Relaxed structures from a DFT study of HCl adsorbed on Ir(111) precovered with 5.8 I per nm²

They can include metastable forms and reference structures, such as a clean host or a free molecule. Learned potentials proposed many of the starting structures, and made any amorphous part.

A slab (ClHI6Ir96), relaxed in rev-vdW-DF2 with the first 64 atoms held:
104
Lattice="10.9144 0 0 -5.4572 9.4522 0 0 0 27.5" pbc="T T F"
Ir 1.364 0.788 6
Ir 4.093 0.788 6
Ir 6.822 0.788 6
Ir 9.55 0.788 6
Ir 0 3.151 6
Ir 2.729 3.151 6
Ir 5.457 3.151 6
Ir 8.186 3.151 6
Ir -1.364 5.514 6
Ir 1.364 5.514 6
Ir 4.093 5.514 6
Ir 6.822 5.514 6
Ir -2.729 7.877 6
Ir 0 7.877 6
Ir 2.729 7.877 6
Ir 5.457 7.877 6
Ir 0 0 8.228
Ir 2.729 0 8.228
Ir 5.457 0 8.228
Ir 8.186 0 8.228
Ir -1.364 2.363 8.228
Ir 1.364 2.363 8.228
Ir 4.093 2.363 8.228
Ir 6.822 2.363 8.228
Ir -2.729 4.726 8.228
Ir 0 4.726 8.228
Ir 2.729 4.726 8.228
Ir 5.457 4.726 8.228
Ir -4.093 7.089 8.228
Ir -1.364 7.089 8.228
Ir 1.364 7.089 8.228
Ir 4.093 7.089 8.228
Ir 0 1.575 10.456
Ir 2.729 1.575 10.456
Ir 5.457 1.575 10.456
Ir 8.186 1.575 10.456
Ir -1.364 3.938 10.456
Ir 1.364 3.938 10.456
Ir 4.093 3.938 10.456
Ir 6.822 3.938 10.456
Ir -2.729 6.301 10.456
Ir 0 6.301 10.456
Ir 2.729 6.301 10.456
Ir 5.457 6.301 10.456
Ir -4.093 8.665 10.456
Ir -1.364 8.665 10.456
Ir 1.364 8.665 10.456
Ir 4.093 8.665 10.456
Ir 1.364 0.788 12.684
Ir 4.093 0.788 12.684
Ir 6.822 0.788 12.684
Ir 9.55 0.788 12.684
Ir 0 3.151 12.684
Ir 2.729 3.151 12.684
Ir 5.457 3.151 12.684
Ir 8.186 3.151 12.684
Ir -1.364 5.514 12.684
Ir 1.364 5.514 12.684
Ir 4.093 5.514 12.684
Ir 6.822 5.514 12.684
Ir -2.729 7.877 12.684
Ir 0 7.877 12.684
Ir 2.729 7.877 12.684
Ir 5.457 7.877 12.684
Ir 0.006 0.01 14.892
Ir 5.463 0.013 14.916
Ir 8.166 0 14.922
Ir -1.36 2.359 14.881
Ir 1.37 2.357 14.916
Ir 4.095 2.357 14.943
Ir 6.82 2.367 14.94
Ir -2.724 4.72 14.898
Ir 0.005 4.727 14.926
Ir 2.729 4.719 14.882
Ir 5.456 4.714 14.896
Ir -4.092 7.103 14.908
Ir -1.365 7.081 14.907
Ir 1.374 7.087 14.895
Ir 4.101 7.082 14.917
Ir -2.709 9.445 14.914
Ir -0.018 1.571 17.077
Ir 2.742 1.555 17.108
Ir 8.19 1.553 17.097
Ir -1.354 3.945 17.092
Ir 1.367 3.934 17.09
Ir 4.095 3.928 17.088
Ir 6.82 3.926 17.072
Ir -2.704 6.311 17.081
Ir 0 6.266 17.079
Ir 2.755 6.305 17.09
Ir 5.441 6.337 17.084
Ir -4.103 8.666 17.106
Ir -1.36 8.66 17.072
Ir 1.411 8.668 17.098
Ir 4.094 8.65 17.075
Ir 5.473 1.587 17.205
I -1.398 2.435 19.345
I 2.701 4.712 19.349
I 6.844 5.589 19.316
I 0.082 7.753 19.308
H 3.971 8.287 19.293
I 2.033 0.356 19.466
I 5.571 1.839 19.875
Cl 3.973 8.261 20.65

A slab (ClHI6Ir96), relaxed in rev-vdW-DF2 with the first 64 atoms held:
104
Lattice="10.9144 0 0 -5.4572 9.4522 0 0 0 27.5" pbc="T T F"
Ir 1.364 0.788 6
Ir 4.093 0.788 6
Ir 6.822 0.788 6
Ir 9.55 0.788 6
Ir 0 3.151 6
Ir 2.729 3.151 6
Ir 5.457 3.151 6
Ir 8.186 3.151 6
Ir -1.364 5.514 6
Ir 1.364 5.514 6
Ir 4.093 5.514 6
Ir 6.822 5.514 6
Ir -2.729 7.877 6
Ir 0 7.877 6
Ir 2.729 7.877 6
Ir 5.457 7.877 6
Ir 0 0 8.228
Ir 2.729 0 8.228
Ir 5.457 0 8.228
Ir 8.186 0 8.228
Ir -1.364 2.363 8.228
Ir 1.364 2.363 8.228
Ir 4.093 2.363 8.228
Ir 6.822 2.363 8.228
Ir -2.729 4.726 8.228
Ir 0 4.726 8.228
Ir 2.729 4.726 8.228
Ir 5.457 4.726 8.228
Ir -4.093 7.089 8.228
Ir -1.364 7.089 8.228
Ir 1.364 7.089 8.228
Ir 4.093 7.089 8.228
Ir 0 1.575 10.456
Ir 2.729 1.575 10.456
Ir 5.457 1.575 10.456
Ir 8.186 1.575 10.456
Ir -1.364 3.938 10.456
Ir 1.364 3.938 10.456
Ir 4.093 3.938 10.456
Ir 6.822 3.938 10.456
Ir -2.729 6.301 10.456
Ir 0 6.301 10.456
Ir 2.729 6.301 10.456
Ir 5.457 6.301 10.456
Ir -4.093 8.665 10.456
Ir -1.364 8.665 10.456
Ir 1.364 8.665 10.456
Ir 4.093 8.665 10.456
Ir 1.364 0.788 12.684
Ir 4.093 0.788 12.684
Ir 6.822 0.788 12.684
Ir 9.55 0.788 12.684
Ir 0 3.151 12.684
Ir 2.729 3.151 12.684
Ir 5.457 3.151 12.684
Ir 8.186 3.151 12.684
Ir -1.364 5.514 12.684
Ir 1.364 5.514 12.684
Ir 4.093 5.514 12.684
Ir 6.822 5.514 12.684
Ir -2.729 7.877 12.684
Ir 0 7.877 12.684
Ir 2.729 7.877 12.684
Ir 5.457 7.877 12.684
Ir 8.184 0.004 14.941
Ir -1.36 2.357 14.898
Ir 1.369 2.364 14.926
Ir 4.094 2.356 14.883
Ir 6.82 2.351 14.897
Ir -2.728 4.74 14.908
Ir 0 4.718 14.907
Ir 2.738 4.724 14.895
Ir 5.466 4.719 14.917
Ir -4.086 7.099 14.892
Ir -1.345 7.082 14.914
Ir 1.37 7.103 14.916
Ir 4.073 7.09 14.922
Ir -5.452 9.448 14.881
Ir -2.723 9.446 14.916
Ir 0.003 9.446 14.943
Ir 0.011 1.582 17.093
Ir 2.732 1.572 17.091
Ir 5.46 1.565 17.088
Ir 8.185 1.564 17.072
Ir -1.339 3.947 17.082
Ir 1.365 3.903 17.079
Ir 4.12 3.943 17.091
Ir 6.806 3.974 17.084
Ir -2.738 6.303 17.106
Ir 0.004 6.297 17.072
Ir 2.776 6.305 17.098
Ir 5.459 6.287 17.075
Ir -1.351 8.644 17.108
Ir 4.097 8.642 17.097
Ir -4.11 8.66 17.078
Ir 1.381 8.676 17.206
I -0.037 0.072 19.345
I 4.067 2.351 19.349
I 8.208 3.226 19.317
I 1.447 5.392 19.309
H 5.323 5.935 19.294
I -2.065 7.45 19.465
I 1.473 8.929 19.876
Cl 5.319 5.913 20.65

A slab (ClHI6Ir96), relaxed in rev-vdW-DF2 with the first 64 atoms held:
104
Lattice="10.9144 0 0 -5.4572 9.4522 0 0 0 27.5" pbc="T T F"
Ir 1.364 0.788 6
Ir 4.093 0.788 6
Ir 6.822 0.788 6
Ir 9.55 0.788 6
Ir 0 3.151 6
Ir 2.729 3.151 6
Ir 5.457 3.151 6
Ir 8.186 3.151 6
Ir -1.364 5.514 6
Ir 1.364 5.514 6
Ir 4.093 5.514 6
Ir 6.822 5.514 6
Ir -2.729 7.877 6
Ir 0 7.877 6
Ir 2.729 7.877 6
Ir 5.457 7.877 6
Ir 0 0 8.228
Ir 2.729 0 8.228
Ir 5.457 0 8.228
Ir 8.186 0 8.228
Ir -1.364 2.363 8.228
Ir 1.364 2.363 8.228
Ir 4.093 2.363 8.228
Ir 6.822 2.363 8.228
Ir -2.729 4.726 8.228
Ir 0 4.726 8.228
Ir 2.729 4.726 8.228
Ir 5.457 4.726 8.228
Ir -4.093 7.089 8.228
Ir -1.364 7.089 8.228
Ir 1.364 7.089 8.228
Ir 4.093 7.089 8.228
Ir 0 1.575 10.456
Ir 2.729 1.575 10.456
Ir 5.457 1.575 10.456
Ir 8.186 1.575 10.456
Ir -1.364 3.938 10.456
Ir 1.364 3.938 10.456
Ir 4.093 3.938 10.456
Ir 6.822 3.938 10.456
Ir -2.729 6.301 10.456
Ir 0 6.301 10.456
Ir 2.729 6.301 10.456
Ir 5.457 6.301 10.456
Ir -4.093 8.665 10.456
Ir -1.364 8.665 10.456
Ir 1.364 8.665 10.456
Ir 4.093 8.665 10.456
Ir 1.364 0.788 12.684
Ir 4.093 0.788 12.684
Ir 6.822 0.788 12.684
Ir 9.55 0.788 12.684
Ir 0 3.151 12.684
Ir 2.729 3.151 12.684
Ir 5.457 3.151 12.684
Ir 8.186 3.151 12.684
Ir -1.364 5.514 12.684
Ir 1.364 5.514 12.684
Ir 4.093 5.514 12.684
Ir 6.822 5.514 12.684
Ir -2.729 7.877 12.684
Ir 0 7.877 12.684
Ir 2.729 7.877 12.684
Ir 5.457 7.877 12.684
Ir -0.002 0.005 14.94
Ir 1.368 2.358 14.896
Ir 4.099 2.363 14.922
Ir 6.823 2.356 14.882
Ir 9.549 2.35 14.895
Ir -2.719 4.717 14.916
Ir 0.001 4.74 14.909
Ir 2.727 4.718 14.905
Ir 5.467 4.723 14.896
Ir -1.359 7.099 14.894
Ir 1.385 7.083 14.913
Ir 4.098 7.102 14.914
Ir 6.801 7.089 14.923
Ir -2.724 9.449 14.88
Ir 0.008 9.447 14.914
Ir 2.732 9.446 14.947
Ir -0.002 1.564 17.072
Ir 2.739 1.585 17.088
Ir 5.465 1.573 17.088
Ir 8.19 1.565 17.092
Ir 1.387 3.947 17.08
Ir 4.095 3.9 17.072
Ir 6.852 3.947 17.094
Ir -1.381 3.977 17.087
Ir -2.728 6.291 17.062
Ir -0.01 6.304 17.107
Ir 2.732 6.297 17.071
Ir 5.506 6.305 17.102
Ir -4.085 8.643 17.1
Ir 1.38 8.644 17.112
Ir -1.38 8.662 17.075
Ir 4.115 8.674 17.207
I 2.728 0.113 19.343
I 0.025 3.227 19.323
I 4.123 5.355 19.302
I 6.807 2.362 19.358
I 0.642 7.441 19.479
I 4.224 8.909 19.9
H 6.123 7.42 20.805
Cl 7.061 6.656 21.341

A slab (ClHI6Ir96), relaxed in rev-vdW-DF2 with the first 64 atoms held:
104
Lattice="10.9144 0 0 -5.4572 9.4522 0 0 0 27.5" pbc="T T F"
Ir 1.364 0.788 6
Ir 4.093 0.788 6
Ir 6.822 0.788 6
Ir 9.55 0.788 6
Ir 0 3.151 6
Ir 2.729 3.151 6
Ir 5.457 3.151 6
Ir 8.186 3.151 6
Ir -1.364 5.514 6
Ir 1.364 5.514 6
Ir 4.093 5.514 6
Ir 6.822 5.514 6
Ir -2.729 7.877 6
Ir 0 7.877 6
Ir 2.729 7.877 6
Ir 5.457 7.877 6
Ir 0 0 8.228
Ir 2.729 0 8.228
Ir 5.457 0 8.228
Ir 8.186 0 8.228
Ir -1.364 2.363 8.228
Ir 1.364 2.363 8.228
Ir 4.093 2.363 8.228
Ir 6.822 2.363 8.228
Ir -2.729 4.726 8.228
Ir 0 4.726 8.228
Ir 2.729 4.726 8.228
Ir 5.457 4.726 8.228
Ir -4.093 7.089 8.228
Ir -1.364 7.089 8.228
Ir 1.364 7.089 8.228
Ir 4.093 7.089 8.228
Ir 0 1.575 10.456
Ir 2.729 1.575 10.456
Ir 5.457 1.575 10.456
Ir 8.186 1.575 10.456
Ir -1.364 3.938 10.456
Ir 1.364 3.938 10.456
Ir 4.093 3.938 10.456
Ir 6.822 3.938 10.456
Ir -2.729 6.301 10.456
Ir 0 6.301 10.456
Ir 2.729 6.301 10.456
Ir 5.457 6.301 10.456
Ir -4.093 8.665 10.456
Ir -1.364 8.665 10.456
Ir 1.364 8.665 10.456
Ir 4.093 8.665 10.456
Ir 1.364 0.788 12.684
Ir 4.093 0.788 12.684
Ir 6.822 0.788 12.684
Ir 9.55 0.788 12.684
Ir 0 3.151 12.684
Ir 2.729 3.151 12.684
Ir 5.457 3.151 12.684
Ir 8.186 3.151 12.684
Ir -1.364 5.514 12.684
Ir 1.364 5.514 12.684
Ir 4.093 5.514 12.684
Ir 6.822 5.514 12.684
Ir -2.729 7.877 12.684
Ir 0 7.877 12.684
Ir 2.729 7.877 12.684
Ir 5.457 7.877 12.684
Ir 8.193 0 14.899
Ir 1.376 2.338 14.917
Ir -1.359 2.365 14.881
Ir 4.096 2.362 14.897
Ir 6.822 2.361 14.922
Ir -2.723 4.724 14.913
Ir -0.008 4.722 14.897
Ir 2.736 4.731 14.915
Ir 5.465 4.726 14.883
Ir -4.082 7.091 14.949
Ir -1.366 7.101 14.914
Ir 1.355 7.073 14.906
Ir 4.11 7.085 14.899
Ir -2.737 9.443 14.914
Ir 0.012 9.443 14.907
Ir 5.456 9.442 14.936
Ir 0.026 1.572 17.1
Ir 2.708 1.599 17.093
Ir 5.496 1.576 17.078
Ir 8.185 1.566 17.095
Ir -1.341 3.911 17.075
Ir 1.387 3.929 17.073
Ir 4.082 3.94 17.094
Ir 6.831 3.924 17.089
Ir -2.706 6.307 17.112
Ir 0.012 6.276 17.107
Ir 2.717 6.257 17.088
Ir 5.475 6.291 17.085
Ir -1.354 8.654 17.076
Ir 1.353 8.666 17.074
Ir 4.113 8.656 17.076
Ir -4.101 8.659 17.202
I 4.168 0.911 19.309
I 9.51 2.291 19.341
H 1.763 3.953 19.296
I 5.488 4.705 19.347
I 2.651 7.84 19.317
I -1.316 6.295 19.472
I -4.367 8.624 19.872
Cl 1.778 3.969 20.651

A slab (ClHI6Ir96), relaxed in rev-vdW-DF2 with the first 64 atoms held:
104
Lattice="10.9144 0 0 -5.4572 9.4522 0 0 0 27.5" pbc="T T F"
Ir 1.364 0.788 6
Ir 4.093 0.788 6
Ir 6.822 0.788 6
Ir 9.55 0.788 6
Ir 0 3.151 6
Ir 2.729 3.151 6
Ir 5.457 3.151 6
Ir 8.186 3.151 6
Ir -1.364 5.514 6
Ir 1.364 5.514 6
Ir 4.093 5.514 6
Ir 6.822 5.514 6
Ir -2.729 7.877 6
Ir 0 7.877 6
Ir 2.729 7.877 6
Ir 5.457 7.877 6
Ir 0 0 8.228
Ir 2.729 0 8.228
Ir 5.457 0 8.228
Ir 8.186 0 8.228
Ir -1.364 2.363 8.228
Ir 1.364 2.363 8.228
Ir 4.093 2.363 8.228
Ir 6.822 2.363 8.228
Ir -2.729 4.726 8.228
Ir 0 4.726 8.228
Ir 2.729 4.726 8.228
Ir 5.457 4.726 8.228
Ir -4.093 7.089 8.228
Ir -1.364 7.089 8.228
Ir 1.364 7.089 8.228
Ir 4.093 7.089 8.228
Ir 0 1.575 10.456
Ir 2.729 1.575 10.456
Ir 5.457 1.575 10.456
Ir 8.186 1.575 10.456
Ir -1.364 3.938 10.456
Ir 1.364 3.938 10.456
Ir 4.093 3.938 10.456
Ir 6.822 3.938 10.456
Ir -2.729 6.301 10.456
Ir 0 6.301 10.456
Ir 2.729 6.301 10.456
Ir 5.457 6.301 10.456
Ir -4.093 8.665 10.456
Ir -1.364 8.665 10.456
Ir 1.364 8.665 10.456
Ir 4.093 8.665 10.456
Ir 1.364 0.788 12.684
Ir 4.093 0.788 12.684
Ir 6.822 0.788 12.684
Ir 9.55 0.788 12.684
Ir 0 3.151 12.684
Ir 2.729 3.151 12.684
Ir 5.457 3.151 12.684
Ir 8.186 3.151 12.684
Ir -1.364 5.514 12.684
Ir 1.364 5.514 12.684
Ir 4.093 5.514 12.684
Ir 6.822 5.514 12.684
Ir -2.729 7.877 12.684
Ir 0 7.877 12.684
Ir 2.729 7.877 12.684
Ir 5.457 7.877 12.684
Ir 0.005 0.004 14.902
Ir 1.371 2.366 14.887
Ir 4.111 2.352 14.919
Ir 6.826 2.367 14.896
Ir 9.55 2.361 14.917
Ir -2.719 4.728 14.878
Ir 0.003 4.725 14.906
Ir 2.725 4.716 14.927
Ir 5.462 4.733 14.924
Ir -4.08 7.082 14.894
Ir -1.355 7.093 14.947
Ir 1.36 7.101 14.909
Ir 4.083 7.072 14.907
Ir -2.734 9.436 14.916
Ir -0.005 9.443 14.904
Ir 2.742 9.445 14.905
Ir 0.018 1.561 17.093
Ir 2.753 1.56 17.06
Ir 5.444 1.592 17.082
Ir 8.228 1.58 17.075
Ir -1.363 3.932 17.075
Ir 1.382 3.897 17.09
Ir 4.107 3.921 17.127
Ir 6.82 3.941 17.088
Ir -2.713 6.298 17.082
Ir 0.016 6.306 17.109
Ir 2.73 6.289 17.11
Ir 5.446 6.27 17.082
Ir -4.07 8.668 17.077
Ir 1.373 8.657 17.069
Ir 4.08 8.668 17.073
Ir -1.374 8.667 17.18
I 6.926 0.94 19.319
I 5.358 7.85 19.327
I -2.725 4.756 19.358
I 0.826 2.473 19.519
I 1.377 6.371 19.479
Cl 4.258 3.856 19.795
I -1.71 8.792 19.842
H 3.133 3.152 19.925
